Relaxed structures: Fm-3m Co2FeAl(110) on P-4m2 InGaAs2(112) [zincblende (110)]

2 cells of Co2FeAl(110) on 1 of InGaAs2(112), with [001] along [1-10]; the film is strained by +4.3% and +3.5% in the plane and −4.2% along its normal. The learned potential PET-MAD placed the film on the substrate, for up to three pairs of terminations. DFT then relaxed up to 6 Å on each side of the interface, with the rest of the substrate held and the rest of the film rigid, and the same atoms of each slab alone.

The interface (12 Al, 22 As, 24 Co, 12 Fe, 11 Ga and 11 In atoms), relaxed in r2SCAN+rVV10:
92
Lattice="5.8388 0 0 0 8.3214 0 0 0 46.08" pbc="T T F"
As 4.31 1.678 6.667
As 4.081 6.077 6.828
In 5.426 3.92 7.407
Ga 5.42 8.002 7.472
In 2.943 1.801 8.942
Ga 2.927 5.968 9.018
As 1.466 7.96 9.008
As 1.476 3.971 9.177
As 4.37 5.916 11.059
As 4.333 1.921 11.201
Ga 5.822 3.903 11.172
In 5.821 8.094 11.177
As 1.46 3.852 13.148
Ga 2.919 1.857 13.232
In 2.919 6.018 13.232
As 1.46 8.183 13.315
As 4.379 1.804 15.228
In 0 3.969 15.312
Ga 0 8.13 15.312
As 4.379 6.135 15.396
As 1.46 8.077 17.308
In 2.919 1.921 17.392
Ga 2.919 6.082 17.392
As 1.46 4.086 17.476
As 4.379 6.028 19.388
Ga 0 4.033 19.472
In 0 8.194 19.472
As 4.379 2.038 19.556
As 1.46 3.98 21.468
Ga 2.919 1.985 21.552
In 2.919 6.145 21.552
As 1.46 8.311 21.636
As 4.359 1.924 23.558
In 0.001 4.079 23.631
Ga 5.801 8.245 23.593
As 4.373 6.238 23.732
As 1.446 8.174 25.552
In 2.897 2.027 25.727
Ga 2.903 6.185 25.726
As 1.428 4.199 25.816
In 0.082 8.243 27.715
Ga 0.041 4.242 27.841
As 4.071 6.149 27.939
As 4.193 2.135 28.013
Co 5.822 6.153 29.733
Co 0.004 1.997 29.766
Co 2.941 2.006 29.927
Al 1.537 4.077 29.904
Fe 4.298 4.085 29.865
Co 2.935 6.156 29.919
Al 1.557 8.239 29.948
Fe 4.288 8.244 29.89
Fe 1.428 2.003 31.803
Al 4.403 2.004 31.822
Co 2.943 4.082 31.831
Co 5.822 4.079 31.783
Fe 1.426 6.156 31.799
Al 4.406 6.154 31.814
Co 2.955 8.237 31.849
Co 5.816 8.238 31.788
Co 2.903 2.001 33.763
Co 5.832 2.001 33.773
Al 1.446 4.082 33.773
Fe 4.373 4.081 33.78
Co 2.904 6.163 33.761
Co 5.832 6.162 33.772
Al 1.443 8.243 33.775
Fe 4.376 8.241 33.787
Fe 1.448 2.001 35.734
Al 4.368 2.001 35.734
Co 2.908 4.081 35.734
Co 5.828 4.081 35.734
Fe 1.448 6.162 35.734
Al 4.368 6.162 35.734
Co 2.908 8.242 35.734
Co 5.828 8.242 35.734
Co 2.908 2.001 37.645
Co 5.828 2.001 37.645
Al 1.448 4.081 37.645
Fe 4.368 4.081 37.645
Co 2.908 6.162 37.645
Co 5.828 6.162 37.645
Al 1.448 8.242 37.645
Fe 4.368 8.242 37.645
Fe 1.448 2.001 39.555
Al 4.368 2.001 39.555
Co 2.908 4.081 39.555
Co 5.828 4.081 39.555
Fe 1.448 6.162 39.555
Al 4.368 6.162 39.555
Co 2.908 8.242 39.555
Co 5.828 8.242 39.555

The strained slab of Fm-3m Co2FeAl(110) alone (12 Al, 24 Co and 12 Fe atoms), relaxed in r2SCAN+rVV10:
48
Lattice="5.8388 0 0 0 8.3214 0 0 0 23.04" pbc="T T F"
Co 0.194 1.47 6.589
Co 3.088 1.47 6.59
Al 1.641 3.55 6.594
Co 0.194 5.631 6.589
Co 3.088 5.631 6.59
Al 1.641 7.711 6.594
Fe 4.561 3.55 6.704
Fe 4.561 7.711 6.704
Fe 1.641 1.47 8.54
Co 0.173 3.55 8.547
Co 3.109 3.55 8.547
Fe 1.641 5.631 8.54
Co 0.173 7.711 8.547
Co 3.109 7.711 8.547
Al 4.56 1.47 8.566
Al 4.56 5.631 8.566
Co 0.187 1.47 10.51
Co 3.095 1.47 10.51
Al 1.641 3.551 10.52
Fe 4.56 3.551 10.525
Co 0.187 5.631 10.51
Co 3.095 5.631 10.51
Al 1.641 7.712 10.52
Fe 4.56 7.712 10.525
Fe 1.641 1.471 12.475
Al 4.56 1.471 12.475
Co 0.181 3.551 12.475
Co 3.101 3.551 12.475
Fe 1.641 5.631 12.475
Al 4.56 5.631 12.475
Co 0.181 7.712 12.475
Co 3.101 7.712 12.475
Co 0.181 1.471 14.386
Co 3.101 1.471 14.386
Al 1.641 3.551 14.386
Fe 4.56 3.551 14.386
Co 0.181 5.631 14.386
Co 3.101 5.631 14.386
Al 1.641 7.712 14.386
Fe 4.56 7.712 14.386
Fe 1.641 1.471 16.297
Al 4.56 1.471 16.297
Co 0.181 3.551 16.297
Co 3.101 3.551 16.297
Fe 1.641 5.631 16.297
Al 4.56 5.631 16.297
Co 0.181 7.712 16.297
Co 3.101 7.712 16.297
